Relaxed point defects in ZnSnO3 (R-3)

Each is one defect in a periodic cell, named by the atoms that it adds and removes. Nearby atoms may have rearranged, and its site needn't be the most stable one. Unless it was free, the lattice is the bulk crystal's, which may come from another functional.

One O vacancy (O47Sn16Zn16), relaxed in r2SCAN:
79
Lattice="5.2995 9.179 0 0 -18.358 0 0 6.1193 -9.3726" pbc="T T T"
Zn 5.286 0.036 -8.958
Zn 2.654 -4.604 -8.925
Zn 2.677 4.581 -8.922
Zn 5.266 9.171 -8.873
O 1.016 -10.699 -8.279
O 0.86 -7.485 -8.181
O 3.708 -6.157 -8.157
O 0.779 -4.704 -8.181
O 3.483 -2.899 -8.182
O 1.067 -1.556 -8.179
O 3.426 -0.118 -8.166
O 0.835 1.7 -8.163
O 3.723 3.013 -8.185
O 0.799 4.492 -8.153
O 3.49 6.253 -8.19
O 3.418 8.97 -8.099
Sn 0.014 -12.176 -7.33
Sn 2.677 -7.706 -7.258
Sn 2.661 1.539 -7.265
Sn 5.295 6.135 -7.282
Sn 0.037 -6.12 -6.803
Sn 2.657 -1.525 -6.787
Sn 0.01 3.089 -6.786
Sn 2.55 7.484 -6.607
O 1.851 -6.268 -5.895
O 4.621 -4.388 -5.865
O 1.626 -3.039 -5.899
O 4.5 -1.684 -5.884
O 1.895 0.136 -5.874
O 4.262 1.584 -5.881
O 1.835 2.931 -5.891
O 4.538 4.707 -5.891
O 4.516 7.475 -5.867
O 4.281 10.764 -5.876
O 1.888 -9.022 -5.844
Zn 0.013 -9.153 -5.133
Zn 2.669 -4.592 -5.14
Zn 5.293 9.179 -5.146
Zn 2.775 4.446 -5.007
Zn 2.64 -7.656 -4.253
Zn 0.014 -3.046 -4.265
Zn 5.214 -3.07 -4.186
Zn 2.646 1.476 -4.226
O 1.058 -13.788 -3.525
O 0.83 -10.589 -3.509
O 3.693 -9.228 -3.495
O 0.763 -7.781 -3.477
O 3.475 -5.941 -3.518
O 1.016 -4.628 -3.468
O 3.372 -3.186 -3.489
O 0.828 -1.371 -3.484
O 3.703 -0.063 -3.496
O 0.767 1.402 -3.503
O 3.469 3.193 -3.47
O 3.405 5.965 -3.51
Sn 2.648 -10.719 -2.587
Sn 5.295 -6.121 -2.606
Sn 2.629 -1.527 -2.558
Sn 5.293 3.046 -2.55
Sn 2.632 -4.597 -2.104
Sn 5.291 -0.01 -2.106
Sn 2.638 4.585 -2.077
Sn 5.292 9.181 -2.107
O 1.876 -12.113 -1.197
O 1.813 -9.352 -1.21
O 4.489 -7.52 -1.243
O 1.601 -6.089 -1.189
O 4.47 -4.744 -1.223
O 1.874 -2.943 -1.179
O 4.254 -1.516 -1.212
O 1.811 -0.153 -1.203
O 4.515 1.64 -1.191
O 1.587 3.093 -1.217
O 4.45 4.416 -1.171
O 4.25 7.668 -1.202
Zn 2.634 -7.658 -0.445
Zn 5.298 -3.061 -0.435
Zn 5.297 6.104 -0.437
Zn 2.642 1.533 -0.332
